Relaxed point defects in Hf3Sn7O20 (Cmmm)

Each is one defect in a periodic cell, named by the atoms that it adds and removes. Nearby atoms may have rearranged, and its site needn't be the most stable one. Unless it was free, the lattice is the bulk crystal's, which may come from another functional.

Sn in place of one O atom (Hf12O79Sn29, charge +4), loosely relaxed in r2SCAN:
120
Lattice="6.7741 -6.7604 0 -6.7741 -6.7604 0 0 0 -16.0465" pbc="T T T"
O -0.009 -8.843 -15.996
O -3.401 -8.067 -15.989
O 3.355 -8.092 -16.027
O 0.016 -2.067 -16.02
Hf 0.027 -10.174 -14.497
Hf -3.43 -6.724 -14.493
O 1.306 -6.723 -14.484
Hf 3.33 -6.734 -14.516
O 5.39 -6.732 -14.534
O -2.044 -3.443 -14.45
Hf 0.026 -3.431 -14.505
O 2.073 -3.443 -14.457
O -2.036 -10.22 -14.39
O 2.094 -10.219 -14.377
O -5.511 -6.704 -14.376
O -1.365 -6.698 -14.37
Sn 6.555 -6.865 -12.96
O 0.024 -8.776 -12.892
O -3.464 -8.138 -12.891
Sn 0.094 -6.714 -12.882
Sn 3.338 -3.452 -12.868
Sn -3.287 -3.324 -12.873
O 3.413 -8.067 -12.841
O 3.436 -5.477 -12.804
O 0.017 -4.692 -12.812
O 0.015 -2.086 -12.82
O 0.093 -11.473 -12.642
O -3.506 -5.489 -12.626
O 2.043 -10.189 -11.213
O -2.158 -9.911 -11.22
Sn -0.163 -9.852 -11.229
Sn -3.01 -7.178 -11.233
O -1.124 -6.826 -11.217
O 1.351 -6.79 -11.219
Sn 3.375 -6.784 -11.226
O 5.471 -6.814 -11.229
Sn -5.15 -5.436 -11.221
O -2.06 -3.372 -11.225
Sn 0.023 -3.406 -11.226
O 2.074 -3.406 -11.22
O 0.069 -11.447 -9.766
O -3.481 -5.498 -9.782
O 0.027 -8.782 -9.563
O -3.477 -8.128 -9.568
O 3.426 -8.063 -9.609
Sn 0.098 -6.708 -9.563
O 3.44 -5.49 -9.628
O 0.012 -4.679 -9.62
Sn 3.341 -3.459 -9.583
Sn -3.279 -3.327 -9.579
O 0.012 -2.093 -9.628
Sn 6.571 -6.859 -9.511
O -2.046 -10.188 -8.059
O 2.103 -10.198 -8.073
O -5.514 -6.725 -8.067
O -1.346 -6.727 -8.074
Sn 0.029 -10.154 -8.001
Sn -3.427 -6.754 -8.005
Sn 3.345 -6.76 -7.968
O 1.314 -6.744 -7.973
O -2.04 -3.423 -8.001
Sn 0.028 -3.408 -7.979
O 2.079 -3.423 -8.001
O 5.398 -6.752 -7.937
O 0.017 -11.462 -6.434
Sn -3.359 -10.152 -6.403
O -0.002 -8.833 -6.441
O -3.402 -8.083 -6.448
O 3.362 -8.101 -6.424
Sn -6.762 -6.765 -6.37
Sn -0.054 -6.77 -6.397
O -3.419 -5.461 -6.435
O 3.382 -5.452 -6.406
O -0.012 -4.712 -6.412
Sn -3.395 -3.398 -6.397
O 0.011 -2.066 -6.431
O 2.061 -10.166 -4.822
O -2.057 -10.147 -4.819
Sn 0.003 -10.143 -4.82
O -5.457 -6.761 -4.807
Sn -3.402 -6.781 -4.818
O -1.347 -6.772 -4.814
O 1.298 -6.769 -4.83
Sn 3.36 -6.777 -4.816
O 5.433 -6.763 -4.824
O -2.063 -3.402 -4.826
Sn 0.006 -3.391 -4.817
O 2.071 -3.387 -4.829
O -0.011 -11.466 -3.21
O 0.005 -8.819 -3.228
O -3.399 -8.105 -3.228
O 3.375 -8.102 -3.225
Sn 0.001 -6.762 -3.23
Sn 6.739 -6.763 -3.235
O -3.391 -5.458 -3.21
O 3.367 -5.457 -3.208
O 0.004 -4.706 -3.204
Sn -3.38 -3.402 -3.232
Sn 3.378 -3.403 -3.229
O -0.01 -2.062 -3.228
O -2.061 -10.118 -1.617
Hf 0.004 -10.128 -1.646
O 2.067 -10.136 -1.617
O -5.463 -6.789 -1.642
Hf -3.401 -6.795 -1.649
O -1.343 -6.799 -1.627
O 1.288 -6.791 -1.588
Hf 3.357 -6.791 -1.636
O 5.438 -6.782 -1.607
O -2.067 -3.378 -1.604
Hf 0.009 -3.367 -1.635
O 2.078 -3.362 -1.594
Hf -6.755 -6.766 -0.083
O 0.025 -11.459 -0.018
Hf -3.351 -10.15 -0.031
Hf 3.379 -10.147 -0.048
Hf -0.074 -6.766 -0.037
O -3.425 -5.461 -0.02
O 3.379 -5.448 -0.034
O -0.022 -4.708 -0.026

Sn in place of one O atom (Hf12O79Sn29, charge +3, atomic moments summing to 0.8 μB), loosely relaxed in r2SCAN:
120
Lattice="6.7741 -6.7604 0 -6.7741 -6.7604 0 0 0 -16.0465" pbc="T T T"
O -0.046 -8.829 -16.013
O -3.395 -8.069 -16.031
O 0.026 -2.059 -16.035
Hf 0.013 -10.155 -14.486
Hf 3.341 -6.758 -14.53
O 5.399 -6.752 -14.515
Hf -3.412 -6.709 -14.485
O 1.308 -6.734 -14.469
O 2.048 -3.501 -14.505
O -2.049 -3.388 -14.475
Hf 0.006 -3.404 -14.499
O -2.05 -10.27 -14.428
O 2.07 -10.123 -14.424
O -5.499 -6.714 -14.397
O -1.343 -6.697 -14.384
O -3.42 -8.248 -13.084
Sn 6.593 -6.8 -12.933
Sn 0.077 -6.714 -12.865
Sn 3.306 -3.526 -12.926
Sn -3.305 -3.327 -12.892
O -0.013 -8.792 -12.84
O 3.384 -8.079 -12.845
O 3.444 -5.508 -12.798
O -3.493 -5.381 -12.835
O 0.034 -4.671 -12.812
O 0.037 -2.051 -12.821
O 0.054 -11.47 -12.716
O 2.059 -10.321 -11.212
Sn -0.071 -10.007 -11.224
O -2.154 -9.803 -11.22
Sn -2.868 -7.716 -11.238
O 1.353 -6.777 -11.221
Sn 3.379 -6.824 -11.224
O 5.46 -6.806 -11.226
O -1.177 -6.731 -11.22
Sn -4.767 -5.692 -11.226
Sn 0.003 -3.374 -11.224
O 2.097 -3.365 -11.224
O -2.074 -3.339 -11.223
O 0.011 -11.438 -9.695
O -0.007 -8.792 -9.609
O 3.388 -8.076 -9.603
Sn 0.078 -6.708 -9.581
O 3.442 -5.511 -9.637
O -3.471 -5.4 -9.611
O 0.031 -4.66 -9.622
Sn -3.302 -3.336 -9.556
O 0.03 -2.056 -9.627
Sn 6.618 -6.789 -9.534
Sn 3.302 -3.517 -9.525
O -3.454 -8.22 -9.401
O -1.333 -6.721 -8.063
O -2.067 -10.227 -8.023
Sn 0.006 -10.137 -8.004
O 2.075 -10.114 -8.031
Sn 3.35 -6.772 -7.964
O 5.405 -6.762 -7.96
O -5.506 -6.721 -8.039
Sn -3.415 -6.728 -7.989
O 1.312 -6.745 -7.988
O 2.045 -3.478 -7.954
O -2.049 -3.374 -7.979
Sn 0.003 -3.382 -7.982
Sn 0.003 -13.51 -6.378
O 0.011 -11.448 -6.424
Sn -3.37 -10.139 -6.385
Sn 3.362 -10.14 -6.389
O -0.035 -8.819 -6.434
O -3.401 -8.069 -6.424
O 3.366 -8.086 -6.407
Sn -0.051 -6.755 -6.401
O -3.415 -5.439 -6.413
O 3.379 -5.449 -6.404
O -0.036 -4.697 -6.409
O 0.009 -2.053 -6.42
O -2.068 -10.145 -4.807
Sn -0.01 -10.132 -4.818
O 2.049 -10.141 -4.812
O -5.464 -6.752 -4.806
Sn -3.406 -6.766 -4.81
O -1.348 -6.759 -4.812
O 1.296 -6.762 -4.83
Sn 3.36 -6.763 -4.813
O 5.432 -6.751 -4.82
O -2.076 -3.384 -4.82
Sn -0.01 -3.379 -4.817
O 2.056 -3.381 -4.821
O -0.011 -11.456 -3.211
O -0.008 -8.809 -3.223
O -3.402 -8.096 -3.224
O 3.374 -8.089 -3.226
Sn -0.005 -6.752 -3.229
Sn 6.742 -6.753 -3.231
O -3.398 -5.443 -3.211
O 3.361 -5.445 -3.214
O -0.003 -4.697 -3.209
Sn -3.388 -3.388 -3.229
Sn 3.365 -3.391 -3.228
O -0.015 -2.052 -3.224
O -2.067 -10.136 -1.633
Hf -0.004 -10.124 -1.637
O 2.057 -10.122 -1.625
O -5.464 -6.775 -1.64
Hf -3.4 -6.784 -1.64
O -1.34 -6.777 -1.627
O 1.291 -6.778 -1.594
Hf 3.364 -6.773 -1.64
O 5.441 -6.766 -1.607
O -2.074 -3.366 -1.613
Hf -0.002 -3.364 -1.632
O 2.066 -3.372 -1.605
Hf -6.751 -6.757 -0.066
O 0.032 -11.45 -0.014
Hf -3.354 -10.138 -0.045
Hf 3.366 -10.143 -0.049
O 3.36 -8.083 -0.006
Hf -0.064 -6.755 -0.034
O 3.377 -5.454 -0.034
O -3.422 -5.447 -0.032
O -0.043 -4.696 -0.022

One O vacancy (Hf24O159Sn56, charge +2), loosely relaxed in r2SCAN:
239
Lattice="13.5482 0 0 6.7741 -13.5209 0 0 0 -16.0465" pbc="T T T"
O 10.143 -12.216 -16.039
O 13.531 -11.458 -16.04
O 6.781 -8.834 -16.038
O 13.544 -8.832 -16.04
O 10.166 -8.076 -16.038
O 16.939 -8.074 -16.041
O 3.391 -5.445 -16.038
O 10.164 -5.447 -16.04
O 6.771 -4.689 -16.04
O 13.555 -4.687 -16.037
O 6.758 -2.063 -16.04
O 3.369 -1.304 -16.039
O 12.172 0 -14.556
Hf 6.785 -10.136 -14.46
Hf 13.56 -3.385 -14.46
Hf 3.363 0 -14.459
O 8.079 0 -14.461
Hf 10.111 0 -14.478
O 8.847 -10.16 -14.426
O 11.474 -10.178 -14.416
O 15.621 -10.159 -14.429
O 18.266 -10.172 -14.429
Hf 13.55 -10.14 -14.438
Hf 3.39 -6.764 -14.437
O 5.459 -6.765 -14.429
O 8.094 -6.764 -14.427
Hf 10.164 -6.757 -14.437
O 12.233 -6.755 -14.429
O 14.869 -6.758 -14.427
O 2.074 -3.361 -14.425
Hf 6.777 -3.382 -14.438
O 8.848 -3.362 -14.429
O 4.701 -3.343 -14.417
O 11.493 -3.349 -14.429
O 1.281 0 -14.439
O 5.428 -0.001 -14.394
Sn 13.38 0 -12.988
O 10.068 -12.229 -12.767
O 16.995 -12.22 -12.826
O 6.834 -11.518 -12.806
O 13.565 -11.47 -12.825
Sn 10.156 -10.136 -12.817
Sn 16.941 -10.146 -12.825
O 6.773 -8.843 -12.835
O 13.545 -8.824 -12.823
O 10.17 -8.08 -12.824
O 16.941 -8.089 -12.826
Sn 6.776 -6.764 -12.822
Sn 13.55 -6.758 -12.822
O 3.396 -5.441 -12.823
O 10.167 -5.432 -12.826
O 6.772 -4.697 -12.824
O 13.548 -4.678 -12.835
Sn 3.383 -3.386 -12.817
Sn 10.168 -3.375 -12.825
O 6.792 -2.052 -12.825
O 13.608 -2.003 -12.806
O 3.296 -1.293 -12.767
O 10.221 -1.302 -12.827
Sn 6.837 -0.001 -12.842
O 11.479 -10.189 -11.222
O 15.63 -10.166 -11.223
O 18.267 -10.172 -11.224
Sn 6.773 -10.134 -11.227
O 8.833 -10.129 -11.223
Sn 13.559 -10.143 -11.224
Sn 3.39 -6.768 -11.224
O 5.46 -6.778 -11.223
O 8.094 -6.772 -11.223
Sn 10.163 -6.753 -11.224
O 12.233 -6.744 -11.223
O 14.868 -6.749 -11.223
O 2.061 -3.392 -11.223
Sn 6.786 -3.38 -11.224
O 8.857 -3.356 -11.223
Sn 13.55 -3.387 -11.227
O 4.706 -3.332 -11.222
O 11.495 -3.35 -11.224
Sn 3.624 -0.001 -11.227
O 5.575 -0.001 -11.221
O 8.138 0 -11.222
Sn 10.179 -0.002 -11.223
O 12.359 0 -11.226
O 10.06 -12.233 -9.679
O 3.285 -1.288 -9.678
O 16.999 -12.225 -9.619
O 6.823 -11.507 -9.646
O 13.564 -11.462 -9.624
Sn 10.155 -10.127 -9.63
Sn 16.941 -10.142 -9.622
O 6.772 -8.852 -9.619
O 13.546 -8.831 -9.628
O 10.169 -8.069 -9.627
O 16.941 -8.081 -9.625
Sn 6.776 -6.764 -9.623
Sn 13.55 -6.758 -9.623
O 3.395 -5.452 -9.627
O 10.166 -5.441 -9.625
O 6.772 -4.691 -9.627
O 13.547 -4.669 -9.62
Sn 3.382 -3.394 -9.63
Sn 10.168 -3.38 -9.622
O 6.792 -2.06 -9.625
O 13.597 -2.013 -9.646
O 10.225 -1.297 -9.618
Sn 6.839 -0.001 -9.607
Sn 13.373 0 -9.471
O 5.437 -0.001 -8.062
O 8.846 -10.159 -8.032
O 11.469 -10.176 -8.04
O 15.627 -10.158 -8.028
O 18.263 -10.167 -8.028
Sn 6.783 -10.142 -8.014
Sn 13.549 -10.141 -8.027
Sn 3.39 -6.765 -8.025
O 5.463 -6.766 -8.028
O 8.092 -6.765 -8.029
Sn 10.164 -6.757 -8.025
O 12.236 -6.755 -8.028
O 14.866 -6.756 -8.029
O 2.073 -3.362 -8.033
Sn 6.776 -3.38 -8.027
O 8.854 -3.363 -8.028
O 11.49 -3.353 -8.027
Sn 13.558 -3.38 -8.014
O 4.696 -3.345 -8.04
O 1.271 0.001 -8.021
Sn 3.358 0.001 -8.031
O 8.08 0 -8
Sn 10.116 0 -7.994
O 12.169 0 -7.909
O 10.14 -12.212 -6.439
O 16.911 -12.203 -6.412
O 6.777 -11.46 -6.422
O 13.534 -11.459 -6.432
Sn 10.162 -10.14 -6.424
Sn 16.935 -10.139 -6.42
O 6.779 -8.829 -6.425
O 13.544 -8.832 -6.431
O 10.165 -8.076 -6.432
O 16.94 -8.075 -6.429
Sn 6.777 -6.759 -6.424
Sn 13.551 -6.762 -6.425
O 3.391 -5.445 -6.432
O 10.165 -5.445 -6.429
O 6.77 -4.689 -6.431
O 13.554 -4.692 -6.426
Sn 3.389 -3.38 -6.425
Sn 10.163 -3.381 -6.42
O 6.761 -2.062 -6.432
O 13.554 -2.061 -6.422
O 3.366 -1.308 -6.439
O 10.137 -1.317 -6.412
Sn 0.004 0 -6.362
Sn 6.733 0 -6.419
Sn 16.908 -13.519 -4.818
Sn 6.773 -10.133 -4.823
O 8.84 -10.144 -4.826
O 11.479 -10.149 -4.828
Sn 13.547 -10.142 -4.827
O 15.612 -10.137 -4.824
O 18.255 -10.143 -4.822
Sn 3.389 -6.759 -4.826
O 5.457 -6.76 -4.825
O 8.096 -6.758 -4.825
Sn 10.164 -6.762 -4.826
O 12.231 -6.761 -4.826
O 14.87 -6.763 -4.826
O 2.068 -3.376 -4.827
O 4.706 -3.371 -4.828
Sn 6.773 -3.378 -4.827
O 8.839 -3.385 -4.824
O 11.482 -3.377 -4.822
Sn 13.549 -3.387 -4.823
O 1.321 0 -4.802
Sn 3.381 0.001 -4.827
O 5.436 0 -4.821
O 8.07 0.001 -4.831
O 12.206 0 -4.809
O 10.159 -12.199 -3.222
O 16.915 -12.198 -3.218
O 6.769 -11.461 -3.22
O 13.542 -11.463 -3.219
Sn 10.161 -10.138 -3.227
Sn 16.93 -10.136 -3.225
O 6.778 -8.817 -3.218
O 13.543 -8.825 -3.217
O 10.165 -8.08 -3.217
O 16.938 -8.078 -3.217
Sn 6.776 -6.755 -3.225
Sn 13.55 -6.766 -3.225
O 3.39 -5.44 -3.217
O 10.163 -5.443 -3.217
O 6.769 -4.696 -3.217
O 13.553 -4.704 -3.218
Sn 3.388 -3.382 -3.227
Sn 10.158 -3.384 -3.225
O 6.769 -2.057 -3.219
O 13.545 -2.06 -3.22
O 3.385 -1.321 -3.222
O 10.141 -1.322 -3.219
Sn 6.77 0 -3.229
Sn 13.524 0 -3.231
O 11.478 -10.151 -1.61
Hf 6.775 -10.134 -1.618
O 8.844 -10.145 -1.609
Hf 13.548 -10.143 -1.61
O 15.615 -10.138 -1.608
O 18.254 -10.144 -1.612
Hf 3.389 -6.76 -1.609
O 5.459 -6.762 -1.608
O 8.094 -6.76 -1.608
Hf 10.164 -6.76 -1.609
O 12.233 -6.758 -1.608
O 14.868 -6.761 -1.608
O 2.071 -3.376 -1.609
O 4.705 -3.37 -1.61
Hf 6.775 -3.378 -1.61
O 8.842 -3.382 -1.608
O 11.481 -3.377 -1.612
Hf 13.55 -3.387 -1.618
O 1.319 0 -1.649
Hf 3.384 0 -1.627
O 5.439 0 -1.623
O 8.066 0 -1.601
Hf 10.132 0 -1.619
O 12.211 -0.001 -1.624
Hf 0.017 0 -0.079
O 16.911 -12.206 -0.012
O 6.784 -11.458 -0.008
Hf 10.166 -10.134 -0.005
Hf 16.936 -10.137 -0.005
Hf 6.777 -6.755 0
Hf 13.551 -6.766 0.001
Hf 3.393 -3.386 -0.005
Hf 10.163 -3.384 -0.005
O 13.56 -2.063 -0.007
O 10.137 -1.315 -0.012
Hf 6.724 0 -0.014
